Relaxed structures from a DFT study of interstitial H near the interface of SiO2 on Si0.75Ge0.25(001) strained to Si

They can include metastable forms and reference structures, such as a clean host or a free molecule. Learned potentials proposed many of the starting structures, and made any amorphous part.

A periodic cell (Ge20H7O69Si113, charge +1), relaxed in r2SCAN:
209
Lattice="10.8886 0 0 0 10.8886 0 0.5327 0.1803 30.2467" pbc="T T T"
O 2.855 8.229 0.118
O 8.397 2.691 0.226
Si 4.447 4.135 0.64
Si 1.71 7.114 0.575
Si 3.981 9.336 0.643
Si 1.336 1.352 0.738
Si 7.296 1.565 0.743
Si 7.473 7.375 0.765
Si 9.179 9.082 0.801
Si 9.476 3.793 0.851
Si 2.844 5.422 1.838
Si 2.839 0.038 1.972
Si 5.712 2.761 2.034
Si 8.339 5.522 1.972
Si 0.146 8.184 1.976
Si 5.603 8.199 1.953
Si 8.305 10.848 2.101
Si 0.059 2.618 2.205
Si 4.238 1.403 3.317
Si 1.531 4.081 3.32
Si 4.226 6.772 3.264
Si 7.026 4.136 3.396
Si 9.726 6.797 3.379
Si 6.869 9.546 3.417
Si 1.495 9.552 3.353
Si 9.625 1.276 3.53
Si 2.902 2.762 4.706
Ge 5.553 5.434 4.74
Si 2.894 8.168 4.659
Si 8.322 8.183 4.71
Si 8.328 2.752 4.792
Ge 0.164 5.408 4.768
Ge 0.141 10.816 4.844
Ge 5.525 10.912 4.79
Ge 1.54 1.397 6.144
Ge 1.554 6.836 6.134
Ge 6.964 6.832 6.139
Si 4.173 9.499 6.142
Ge 6.943 1.408 6.182
Si 4.209 4.075 6.159
Si 9.682 4.056 6.183
Si 9.626 9.474 6.194
Si 2.885 5.444 7.541
Si 8.319 5.426 7.521
Si 5.561 8.188 7.523
Si 11.019 8.151 7.534
Si 2.858 10.871 7.529
Si 8.306 10.882 7.547
Si 0.145 2.721 7.556
Si 5.56 2.755 7.554
Si 4.195 1.377 8.872
Si 9.652 1.367 8.915
Si 1.527 4.067 8.893
Si 6.962 4.082 8.9
Si 4.219 6.828 8.908
Si 9.664 6.788 8.882
Si 1.49 9.514 8.887
Si 6.928 9.53 8.892
Si 8.305 8.158 10.218
Si 2.891 2.735 10.27
Si 8.31 2.742 10.289
Ge 5.584 5.436 10.29
Ge 11.013 5.398 10.27
Si 2.861 8.197 10.271
Ge 5.533 10.904 10.267
Ge 11.005 10.857 10.295
Si 9.602 9.471 11.642
Ge 1.54 1.369 11.679
Ge 6.898 1.412 11.698
Si 4.226 4.065 11.69
Si 9.663 4.06 11.703
Ge 1.521 6.79 11.669
Ge 6.984 6.829 11.696
Si 4.171 9.564 11.681
Si 11.042 2.713 13.047
Si 10.941 8.1 13.001
Si 5.56 8.232 12.994
Si 8.227 10.819 12.982
Si 2.916 5.429 13.063
Si 8.34 5.427 13.093
Si 2.863 10.9 13.132
Si 5.541 2.777 13.157
Si 9.605 1.285 14.248
Si 1.42 9.428 14.31
Si 1.557 4.055 14.402
Si 4.269 6.884 14.368
Si 6.88 9.525 14.425
Si 6.978 4.13 14.498
Si 9.649 6.8 14.493
Si 4.187 1.416 14.556
Si 10.896 10.748 15.58
Si 8.371 2.648 15.699
Si 2.804 8.156 15.696
Ge 11.092 5.412 15.807
Ge 5.768 5.733 15.835
Si 8.271 8.216 15.799
Si 3.026 2.971 15.939
Ge 5.58 10.914 15.902
O 1.073 0.891 16.283
Si 10.073 3.623 16.97
Si 4.205 4.599 17.077
Si 1.813 6.571 17.116
Si 3.952 9.612 17.088
Si 9.416 9.754 17.092
Si 7.296 1.158 17.152
Si 0.806 2.012 17.422
O 2.316 2.623 17.439
Ge 6.931 7.175 17.49
O 3.027 5.604 17.646
O 8.367 10.902 17.651
H 3.023 10.537 17.796
O 5.011 3.975 18.348
H 9.65 3.986 18.335
O 1.099 7.207 18.434
O 9.989 8.965 18.416
O 6.795 2.001 18.459
Si 5.329 8.559 18.603
O 11.185 1.217 18.74
Si 6.311 3.402 19.107
O 7.541 4.466 19.152
O 9.582 6.414 19.191
Si 10.625 7.666 19.159
Si 7.999 6.023 19.364
O 5.928 9.847 19.456
O 4.737 7.531 19.753
Si 10.894 1.247 20.32
O 5.826 3.115 20.611
O 9.303 1.181 20.687
O 11.033 8.136 20.656
O 0.63 2.616 20.88
Si 5.618 10.408 20.947
O 0.682 10.792 20.941
O 4.627 0.791 21.01
O 7.719 6.334 20.953
O 3.228 2.972 21.236
Si 4.538 7.672 21.357
Si 4.689 2.347 21.452
O 1.564 4.972 21.613
Si 10.924 9.453 21.582
O 7.014 10.895 21.581
O 3.014 7.273 21.721
Si 8.575 0.257 21.809
Si 1.747 3.352 21.771
O 4.911 9.199 21.776
O 9.344 9.723 21.854
O 5.487 6.669 22.194
Si 6.988 6.116 22.382
Si 2.293 6.08 22.535
O 6.964 4.562 22.866
O 5.172 2.537 22.995
O 0.791 9.195 22.982
O 8.725 0.985 23.247
O 1.478 2.841 23.285
O 3.418 5.255 23.365
O 1.288 6.699 23.636
O 7.683 6.975 23.574
Si 6.165 3.517 23.817
H 2 3.22 23.999
Si 0.642 8.086 24.136
O 9.989 7.817 24.45
Si 8.043 1.217 24.674
O 7.174 2.576 24.671
O 5.304 4.374 24.894
Si 3.874 5.113 24.893
Si 8.568 7.25 24.889
O 7.16 10.809 25.116
O 1.343 8.625 25.478
O 2.717 4.155 25.55
O 3.974 6.559 25.607
O 9.287 1.455 25.721
O 8.756 5.855 25.717
O 7.926 8.371 25.878
O 5.404 8.836 25.931
H 2.833 10.631 25.97
Si 6.854 9.558 26.112
O 0.769 2.568 26.543
Si 2.143 9.487 26.569
Si 4.501 7.681 26.651
Si 10.092 2.313 26.788
Si 2.052 3.538 26.883
O 9.337 3.667 27.179
Si 8.966 5.272 27.204
O 3.218 8.474 27.269
O 3.152 2.614 27.608
O 5.296 4.196 27.644
O 1.051 10.108 27.635
O 6.94 10.192 27.612
O 1.61 4.773 27.805
O 5.365 6.882 27.775
O 10.194 6.062 27.926
O 5.444 1.489 27.975
O 7.596 5.431 28.026
O 10.067 1.171 28.146
Si 4.616 2.849 28.255
Si 6.013 5.498 28.325
H 9.18 1.14 28.588
Si 6.23 0.265 28.702
Si 0.594 5.558 28.788
Si 11.079 10.735 28.814
O 9.992 9.75 29.447
O 1.419 6.761 29.481
O 7.44 0.971 29.555
H 7.747 7.354 29.566
O 5.217 10.277 29.601
O 4.486 3.136 29.838
O 10.933 4.483 29.849
O 5.791 5.401 29.932
O 1.033 0.531 29.956
H 2.435 2.544 30.092

A periodic cell (Ge20H7O69Si113, charge -1), relaxed in r2SCAN:
209
Lattice="10.8886 0 0 0 10.8886 0 0.5327 0.1803 30.2467" pbc="T T T"
O 8.554 2.653 0.224
O 2.8 8.202 0.19
Si 7.085 1.864 0.367
Si 1.623 7.13 0.613
Si 3.938 9.312 0.637
Si 1.286 1.28 0.728
Si 4.379 4.166 0.673
Si 7.467 7.4 0.778
Si 9.092 9.19 0.792
Si 9.541 3.782 0.855
Si 2.785 5.453 1.868
Si 2.848 0.052 1.976
Si 8.149 0.136 1.968
Si 5.686 2.795 2.044
Si 8.345 5.522 1.953
Si 0.059 8.246 1.965
Si 5.592 8.221 1.956
Si 0.085 2.607 2.232
Si 4.238 1.424 3.325
Si 1.526 4.08 3.35
Si 4.206 6.797 3.265
Si 1.475 9.565 3.339
Si 7.011 4.157 3.384
Si 9.703 6.817 3.374
Si 6.896 9.61 3.36
Si 9.569 1.254 3.473
Si 2.902 2.767 4.724
Ge 5.55 5.459 4.733
Si 2.876 8.19 4.658
Si 8.295 8.214 4.688
Si 8.326 2.759 4.762
Ge 0.142 5.421 4.764
Ge 0.113 10.84 4.816
Ge 5.527 10.911 4.775
Ge 1.518 1.401 6.139
Ge 1.542 6.845 6.129
Ge 6.952 6.862 6.134
Si 4.164 9.518 6.138
Ge 6.939 1.421 6.164
Si 4.214 4.091 6.159
Si 9.662 4.066 6.175
Si 9.619 9.485 6.178
Si 5.563 2.764 7.55
Si 8.305 5.442 7.513
Si 2.879 5.455 7.536
Si 5.55 8.205 7.524
Si 11.009 8.164 7.527
Si 2.847 10.886 7.526
Si 8.3 10.894 7.535
Si 11.02 2.733 7.552
Si 4.191 1.389 8.867
Si 9.644 1.375 8.912
Si 1.522 4.075 8.888
Si 6.96 4.092 8.899
Si 4.213 6.839 8.907
Si 9.657 6.798 8.876
Si 1.485 9.521 8.884
Si 6.925 9.544 8.89
Si 8.302 8.168 10.217
Si 2.889 2.745 10.269
Si 8.309 2.751 10.291
Ge 5.579 5.443 10.289
Ge 11.009 5.407 10.266
Si 2.856 8.206 10.273
Ge 5.53 10.915 10.266
Ge 11 10.864 10.293
Si 9.603 9.476 11.646
Ge 1.54 1.374 11.678
Ge 6.898 1.419 11.701
Si 4.226 4.071 11.694
Si 9.665 4.066 11.704
Ge 1.52 6.794 11.671
Ge 6.984 6.835 11.695
Si 4.173 9.571 11.681
Si 11.046 2.719 13.05
Si 10.943 8.104 13.009
Si 5.562 8.238 12.997
Si 8.23 10.825 12.988
Si 2.917 5.434 13.069
Si 8.342 5.432 13.096
Si 2.865 10.906 13.134
Si 5.543 2.782 13.163
Si 9.615 1.288 14.255
Si 1.426 9.431 14.317
Si 1.562 4.056 14.411
Si 4.274 6.888 14.373
Si 6.886 9.526 14.431
Si 6.985 4.133 14.504
Si 9.654 6.798 14.501
Si 4.19 1.418 14.564
Si 10.903 10.748 15.59
Si 8.38 2.649 15.707
Si 2.812 8.159 15.705
Ge 11.096 5.407 15.822
Ge 5.775 5.738 15.843
Si 8.277 8.215 15.807
Si 3.03 2.971 15.947
Ge 5.585 10.913 15.91
O 1.081 0.879 16.311
Si 10.085 3.611 16.988
Si 4.214 4.6 17.083
Si 1.821 6.572 17.124
Si 3.967 9.605 17.106
Si 9.424 9.751 17.098
Si 7.305 1.157 17.155
Si 0.818 1.999 17.452
O 2.325 2.621 17.452
Ge 6.945 7.173 17.504
O 3.035 5.604 17.656
O 8.377 10.902 17.657
H 3.039 10.529 17.817
O 5.022 3.975 18.353
H 9.659 3.977 18.352
O 1.113 7.213 18.444
O 10 8.964 18.423
O 6.806 2.002 18.461
Si 5.352 8.557 18.621
O 0.33 1.203 18.776
Si 6.322 3.402 19.113
O 7.553 4.467 19.15
O 9.599 6.413 19.192
Si 10.639 7.67 19.173
Si 8.017 6.021 19.383
O 5.952 9.847 19.468
O 4.774 7.525 19.773
Si 10.929 1.232 20.362
O 5.845 3.113 20.614
O 9.337 1.171 20.716
O 11.048 8.133 20.668
O 0.672 2.604 20.903
O 4.654 0.788 21.014
O 7.758 6.313 20.973
Si 5.649 10.408 20.964
O 0.706 10.773 20.986
O 3.258 2.967 21.239
Si 4.581 7.662 21.382
Si 4.716 2.343 21.47
O 1.592 4.966 21.645
Si 10.938 9.432 21.626
O 7.045 10.9 21.588
O 3.058 7.255 21.732
Si 8.604 0.254 21.849
Si 1.785 3.345 21.804
O 4.943 9.196 21.787
O 9.355 9.707 21.868
O 5.543 6.67 22.209
Si 7.035 6.091 22.415
Si 2.348 6.064 22.567
O 6.997 4.529 22.86
O 5.209 2.519 23.003
O 0.788 9.151 23.024
O 8.769 0.973 23.277
O 1.527 2.811 23.301
O 3.488 5.221 23.346
O 7.741 6.928 23.604
O 1.369 6.691 23.68
Si 6.214 3.486 23.838
H 1.972 3.211 24.058
Si 0.681 8.055 24.207
O 10.039 7.717 24.503
Si 8.108 1.191 24.732
O 7.214 2.54 24.677
O 5.358 4.357 24.899
Si 3.921 5.086 24.892
Si 8.601 7.187 24.954
O 7.204 10.771 25.102
O 2.759 4.147 25.529
O 1.372 8.626 25.529
O 4.006 6.54 25.568
O 9.329 1.427 25.761
O 8.742 5.791 25.774
O 5.432 8.773 25.845
O 7.958 8.346 25.888
Si 6.86 9.522 26.097
H 2.828 10.61 26.101
O 0.767 2.681 26.415
Si 4.548 7.642 26.629
Si 2.158 9.444 26.688
Si 10.163 2.221 26.897
Si 2.053 3.555 26.865
O 9.359 3.593 27.238
Si 8.975 5.173 27.262
O 3.278 8.409 27.279
O 3.136 2.62 27.601
O 6.838 10.14 27.584
O 5.28 4.162 27.673
O 5.431 6.835 27.725
O 1.652 4.815 27.783
O 1.111 9.953 27.809
O 10.192 6.009 27.957
O 10.358 1.166 28.109
O 5.371 1.449 28.06
O 7.606 5.368 28.084
Si 4.58 2.836 28.318
Si 6.02 5.451 28.354
Si 6.133 11.056 28.721
Si 0.626 5.557 28.792
Si 11.026 10.755 28.833
O 9.925 9.729 29.429
O 1.413 6.791 29.476
O 5.038 10.14 29.49
H 6.97 2.953 29.573
H 7.712 7.349 29.589
O 7.28 0.655 29.73
O 4.336 3.197 29.878
O 11.052 4.5 29.904
O 5.717 5.429 29.949
H 2.314 2.396 29.966
O 0.96 0.338 30.136

A periodic cell (Ge20H7O69Si113, charge -1), relaxed in r2SCAN:
209
Lattice="10.8886 0 0 0 10.8886 0 0.5327 0.1803 30.2467" pbc="T T T"
O 8.356 2.692 0.235
O 2.837 8.181 0.164
Si 4.464 4.099 0.61
Si 1.675 7.087 0.585
Si 3.969 9.296 0.628
Si 1.303 1.267 0.689
Si 7.282 1.535 0.725
Si 7.474 7.365 0.747
Si 9.167 9.091 0.736
Si 9.474 3.765 0.802
Si 2.851 5.399 1.817
Si 8.347 5.508 1.945
Si 5.605 8.183 1.946
Si 2.845 0.025 1.954
Si 5.718 2.745 2.035
Si 0.117 8.19 1.96
Si 8.315 10.837 2.085
Si 0.072 2.599 2.16
Si 4.232 1.395 3.306
Si 1.527 4.065 3.296
Si 4.221 6.759 3.251
Si 1.488 9.546 3.333
Si 7.024 4.136 3.38
Si 9.714 6.795 3.363
Si 6.872 9.544 3.4
Si 9.633 1.273 3.505
Si 2.885 8.162 4.643
Si 2.893 2.753 4.695
Ge 0.159 5.402 4.743
Ge 5.551 5.429 4.73
Si 8.312 8.178 4.701
Si 8.33 2.749 4.77
Ge 0.139 10.814 4.83
Ge 5.52 10.903 4.776
Ge 1.53 1.393 6.14
Si 4.201 4.072 6.147
Ge 1.544 6.831 6.12
Ge 6.952 6.833 6.134
Si 4.163 9.496 6.13
Ge 6.939 1.407 6.164
Si 9.676 4.056 6.169
Si 9.62 9.474 6.182
Si 5.554 2.752 7.543
Si 2.875 5.443 7.532
Si 8.31 5.426 7.512
Si 5.548 8.189 7.52
Si 11.01 8.15 7.525
Si 2.851 10.87 7.523
Si 8.297 10.883 7.537
Si 0.134 2.722 7.551
Si 4.186 1.38 8.866
Si 9.637 1.371 8.911
Si 1.514 4.071 8.889
Si 6.95 4.085 8.894
Si 4.204 6.831 8.905
Si 9.651 6.792 8.876
Si 1.478 9.515 8.883
Si 6.916 9.536 8.888
Si 8.291 8.163 10.215
Si 2.879 2.74 10.266
Si 8.295 2.747 10.29
Ge 5.569 5.439 10.288
Ge 11 5.405 10.269
Si 2.845 8.2 10.274
Ge 5.522 10.91 10.268
Ge 10.992 10.861 10.293
Si 9.586 9.478 11.643
Ge 1.524 1.38 11.679
Ge 6.879 1.423 11.705
Si 4.207 4.072 11.693
Si 9.646 4.07 11.704
Ge 1.502 6.799 11.678
Ge 6.966 6.839 11.696
Si 4.154 9.573 11.683
Si 10.922 8.113 13.012
Si 5.541 8.242 12.999
Si 8.214 10.831 12.986
Si 11.029 2.728 13.05
Si 2.896 5.434 13.072
Si 8.321 5.439 13.098
Si 2.845 10.913 13.138
Si 5.517 2.788 13.167
Si 9.595 1.299 14.251
Si 1.399 9.447 14.322
Si 1.535 4.067 14.423
Si 4.246 6.894 14.373
Si 6.861 9.541 14.427
Si 6.954 4.147 14.504
Si 9.626 6.812 14.504
Si 4.157 1.432 14.575
Si 10.871 10.763 15.601
Si 8.354 2.661 15.694
Si 2.781 8.168 15.702
Ge 11.066 5.425 15.828
Ge 5.74 5.749 15.847
Si 8.239 8.227 15.804
Ge 5.555 10.925 15.909
Si 2.982 2.974 15.978
O 1.028 0.89 16.351
Si 10.044 3.631 16.985
Si 4.177 4.613 17.094
Si 1.785 6.597 17.14
Si 3.929 9.621 17.096
Si 9.385 9.765 17.096
Si 7.273 1.18 17.151
Si 0.755 2.011 17.495
O 2.267 2.633 17.474
Ge 6.9 7.204 17.5
O 8.338 10.917 17.641
O 3 5.625 17.655
H 2.991 10.559 17.773
H 9.591 4.019 18.331
O 6.788 2.05 18.436
O 4.999 4.005 18.354
O 9.971 8.986 18.409
O 1.083 7.248 18.453
Si 5.303 8.593 18.633
O 11.098 1.245 18.807
Si 6.304 3.438 19.119
O 7.525 4.515 19.145
O 9.569 6.443 19.169
Si 10.604 7.705 19.189
Si 7.985 6.069 19.372
O 5.877 9.901 19.449
O 4.735 7.553 19.771
Si 10.853 1.268 20.42
O 5.835 3.141 20.608
O 10.982 8.177 20.68
O 9.293 1.224 20.854
O 0.659 2.636 20.895
O 7.699 6.43 20.931
O 4.625 0.847 21.018
Si 5.612 10.46 20.967
O 0.664 10.8 20.984
O 3.244 3.033 21.201
Si 4.527 7.718 21.385
Si 4.694 2.4 21.479
O 1.554 4.999 21.63
O 7.02 10.893 21.555
O 3.007 7.291 21.72
Si 10.883 9.479 21.656
Si 1.772 3.38 21.788
O 4.855 9.258 21.761
O 9.322 9.756 21.943
Si 8.538 0.304 22.01
O 5.513 6.767 22.227
Si 7.006 6.174 22.39
Si 2.3 6.097 22.557
O 6.963 4.607 22.759
O 5.165 2.616 23.005
O 0.787 9.175 23.022
O 1.548 2.837 23.286
O 3.454 5.268 23.328
O 8.583 0.973 23.423
O 7.754 6.974 23.579
O 1.312 6.706 23.67
Si 6.249 3.557 23.792
H 2.012 3.22 24.037
Si 0.662 8.087 24.206
O 10.022 7.794 24.549
O 7.276 2.672 24.585
O 5.404 4.479 24.845
Si 3.946 5.14 24.853
Si 8.602 7.175 24.946
Si 8.037 1.238 25.042
O 7.253 10.58 25.042
O 9.653 1.449 25.52
O 2.829 4.181 25.539
O 1.41 8.623 25.516
O 3.982 6.583 25.559
O 8.804 5.73 25.674
O 5.42 8.777 25.946
O 7.908 8.188 25.997
Si 6.896 9.464 26.124
H 2.875 10.589 26.145
O 0.857 2.713 26.438
H 7.569 1.453 26.473
Si 4.536 7.628 26.66
Si 2.178 9.421 26.69
Si 10.237 2.201 26.787
Si 2.122 3.584 26.86
O 9.415 3.561 27.191
Si 9.028 5.128 27.159
O 3.259 8.373 27.336
O 3.179 2.619 27.597
O 5.392 4.083 27.647
O 6.929 10.071 27.648
O 5.398 6.766 27.746
O 1.743 4.816 27.838
O 1.116 9.919 27.81
O 10.24 5.988 27.864
O 5.363 1.371 27.999
O 7.669 5.363 28.012
O 10.374 1.168 28.059
Si 4.636 2.778 28.251
Si 6.088 5.407 28.293
Si 6.209 0.175 28.686
Si 0.624 5.528 28.753
Si 11.031 10.768 28.777
O 9.925 9.75 29.414
O 1.371 6.752 29.513
H 7.719 7.315 29.56
O 5.167 10.16 29.559
O 7.271 0.894 29.678
O 4.473 3.098 29.841
O 10.955 4.457 29.83
O 5.842 5.335 29.913
H 2.383 2.401 29.968
O 0.959 0.351 30.098

A periodic cell (Ge20H7O69Si113, net moment 1 μB), relaxed in r2SCAN:
209
Lattice="10.8886 0 0 0 10.8886 0 0.5327 0.1803 30.2467" pbc="T T T"
Si 6.97 2.155 0.122
O 2.83 8.189 0.167
O 8.528 2.623 0.253
Si 1.647 7.122 0.596
Si 3.961 9.298 0.644
Si 1.289 1.253 0.705
Si 4.371 4.168 0.658
Si 9.103 9.119 0.736
Si 7.455 7.362 0.757
Si 9.543 3.775 0.853
Si 2.788 5.44 1.879
Si 2.845 0.024 1.961
Si 5.712 2.781 2.021
Si 8.352 5.51 1.951
Si 0.074 8.227 1.961
Si 5.594 8.177 1.961
Si 8.261 10.797 2.145
Si 0.101 2.591 2.205
Si 4.254 1.384 3.293
Si 1.53 4.058 3.35
Si 4.206 6.772 3.277
Si 1.477 9.551 3.338
Si 7.023 4.145 3.379
Si 9.715 6.796 3.373
Si 6.864 9.5 3.445
Si 9.595 1.274 3.489
Si 2.922 2.74 4.708
Ge 5.548 5.43 4.738
Si 8.312 8.146 4.738
Si 2.874 8.172 4.664
Si 8.321 2.749 4.775
Ge 0.151 5.4 4.767
Ge 0.119 10.817 4.826
Ge 5.521 10.893 4.79
Ge 1.535 1.381 6.137
Ge 1.546 6.825 6.135
Si 4.161 9.495 6.148
Ge 6.943 1.398 6.172
Si 9.671 4.047 6.182
Si 4.216 4.063 6.161
Ge 6.954 6.807 6.164
Si 9.623 9.465 6.191
Si 2.884 5.433 7.539
Si 8.314 5.404 7.537
Si 11.017 8.144 7.538
Si 5.553 8.18 7.529
Si 2.85 10.863 7.537
Si 8.305 10.874 7.545
Si 0.145 2.713 7.552
Si 5.566 2.742 7.557
Si 4.194 1.37 8.874
Si 9.653 1.357 8.915
Si 1.526 4.058 8.893
Si 6.963 4.063 8.915
Si 4.215 6.817 8.914
Si 9.662 6.779 8.886
Si 1.488 9.502 8.896
Si 6.927 9.523 8.895
Si 8.305 8.151 10.223
Si 2.893 2.729 10.274
Si 8.316 2.728 10.302
Ge 5.584 5.426 10.297
Ge 11.016 5.392 10.274
Si 2.861 8.187 10.281
Ge 11.005 10.848 10.302
Ge 5.534 10.897 10.273
Ge 1.544 1.361 11.685
Ge 6.902 1.401 11.71
Si 4.228 4.057 11.7
Si 9.669 4.052 11.71
Ge 1.523 6.78 11.68
Ge 6.987 6.821 11.703
Si 9.605 9.461 11.651
Si 4.176 9.555 11.688
Si 10.946 8.092 13.014
Si 5.566 8.225 13.005
Si 8.233 10.81 12.995
Si 11.051 2.708 13.056
Si 2.921 5.421 13.076
Si 8.346 5.42 13.102
Si 2.869 10.894 13.14
Si 5.547 2.771 13.167
Si 9.616 1.278 14.256
Si 1.428 9.421 14.321
Si 1.565 4.047 14.417
Si 4.277 6.876 14.38
Si 6.889 9.516 14.438
Si 6.986 4.125 14.51
Si 9.657 6.79 14.507
Si 4.194 1.409 14.567
Si 10.906 10.742 15.593
Si 8.384 2.641 15.708
Si 2.814 8.15 15.708
Ge 11.1 5.402 15.827
Si 8.281 8.208 15.813
Ge 5.779 5.731 15.852
Ge 5.589 10.908 15.913
Si 3.036 2.964 15.953
O 1.082 0.881 16.303
Si 10.085 3.607 16.99
Si 4.217 4.593 17.092
Si 1.823 6.567 17.132
Si 3.965 9.605 17.103
Si 9.427 9.748 17.103
Si 7.308 1.154 17.16
Si 0.82 1.997 17.45
O 2.328 2.614 17.453
Ge 6.946 7.174 17.511
O 3.037 5.598 17.659
O 8.378 10.897 17.659
H 3.033 10.531 17.805
O 5.026 3.972 18.361
H 9.655 3.973 18.352
O 1.116 7.21 18.449
O 10.004 8.962 18.426
O 6.814 2.005 18.462
Si 5.349 8.564 18.622
O 11.213 1.199 18.769
Si 6.329 3.403 19.12
O 7.557 4.472 19.16
O 9.602 6.414 19.199
Si 10.643 7.67 19.18
Si 8.02 6.025 19.389
O 5.943 9.859 19.465
O 4.767 7.533 19.77
Si 10.929 1.241 20.356
O 5.855 3.111 20.621
O 9.338 1.185 20.717
O 11.049 8.14 20.673
O 0.676 2.616 20.886
O 4.649 0.795 21.026
O 7.756 6.332 20.977
Si 5.646 10.417 20.964
O 0.708 10.785 20.984
O 3.262 2.984 21.237
Si 4.573 7.674 21.379
Si 4.716 2.352 21.474
O 1.593 4.981 21.629
Si 10.938 9.445 21.623
O 7.044 10.909 21.582
O 3.046 7.279 21.732
Si 8.602 0.265 21.844
Si 1.784 3.361 21.787
O 4.946 9.202 21.789
O 9.357 9.722 21.871
O 5.528 6.672 22.203
Si 7.025 6.108 22.412
Si 2.335 6.082 22.555
O 7 4.547 22.863
O 5.203 2.539 23.01
O 0.789 9.17 23.024
O 8.755 0.986 23.276
O 1.519 2.835 23.289
O 3.477 5.249 23.345
O 7.709 6.955 23.612
O 1.346 6.697 23.669
Si 6.21 3.508 23.836
H 1.981 3.234 24.034
Si 0.665 8.064 24.193
O 10.018 7.745 24.488
Si 8.099 1.215 24.727
O 7.206 2.565 24.686
O 5.358 4.388 24.897
Si 3.925 5.124 24.883
Si 8.586 7.213 24.946
O 7.201 10.798 25.126
O 2.767 4.187 25.535
O 1.35 8.615 25.53
O 4.022 6.581 25.561
O 9.321 1.449 25.76
O 8.741 5.814 25.766
O 7.953 8.362 25.906
O 5.433 8.834 25.913
Si 6.878 9.557 26.128
H 2.797 10.621 26.076
O 0.753 2.711 26.399
Si 4.535 7.68 26.638
Si 2.133 9.454 26.668
Si 2.043 3.577 26.845
Si 10.155 2.247 26.884
O 9.343 3.612 27.25
Si 8.96 5.196 27.248
O 3.254 8.434 27.283
O 3.115 2.624 27.589
O 6.909 10.192 27.624
O 5.249 4.186 27.666
O 5.4 6.865 27.748
O 1.642 4.823 27.784
O 1.088 9.969 27.795
O 10.172 6.024 27.967
O 10.351 1.2 28.111
O 5.375 1.47 28.068
O 7.582 5.39 28.063
Si 4.554 2.85 28.292
Si 5.996 5.476 28.338
Si 6.171 0.213 28.737
Si 0.61 5.558 28.784
Si 11.007 10.772 28.812
H 6.986 3.209 29.298
O 9.891 9.748 29.402
O 1.405 6.779 29.483
O 5.128 10.162 29.542
H 7.687 7.315 29.572
O 7.293 0.827 29.744
H 2.323 2.358 29.936
O 4.347 3.188 29.868
O 11.027 4.484 29.884
O 5.71 5.431 29.943
O 0.929 0.323 30.138
